Relaxed structures from a DFT study of gaseous TaCl4(NH2); name: amidotetrachlorotantalum

They can include metastable forms and fragments. An ion may have rearranged or come apart. Learned potentials proposed many of the starting structures.

The neutral form of TaCl4(NH2) (4 Cl, 2 H, 1 N and 1 Ta atoms, singlet), relaxed in ωB97X-D3(BJ):
8
pbc="F F F"
Ta -0.307 0.345 -0.429
Cl -1.975 -0.614 -1.665
Cl 1.326 -0.376 -1.915
Cl 0.263 2.538 -0.732
Cl -1.77 0.873 1.294
N 0.641 -0.719 0.897
H 0.345 -0.801 1.858
H 1.477 -1.246 0.693

The cation of TaCl4(NH2) (4 Cl, 2 H, 1 N and 1 Ta atoms, charge +1, doublet), relaxed in ωB97X-D3(BJ):
8
pbc="F F F"
Ta -0.158 0.723 -0.427
Cl -1.653 -0.528 -1.516
Cl 2.022 0.344 -0.81
Cl -0.354 2.604 -1.602
Cl -0.753 1.497 1.581
N 0.201 -1.216 0.737
H 0.136 -2.158 0.344
H 0.559 -1.266 1.694

The anion of TaCl4(NH2) (4 Cl, 2 H, 1 N and 1 Ta atoms, charge -1, doublet), relaxed in ωB97X-D3(BJ):
8
pbc="F F F"
Ta -0.321 0.379 -0.425
Cl -2.063 -0.7 -1.59
Cl 1.293 -0.322 -2.093
Cl 0.439 2.606 -0.563
Cl -1.824 0.952 1.389
N 0.643 -0.755 0.852
H 0.375 -0.859 1.821
H 1.458 -1.3 0.609
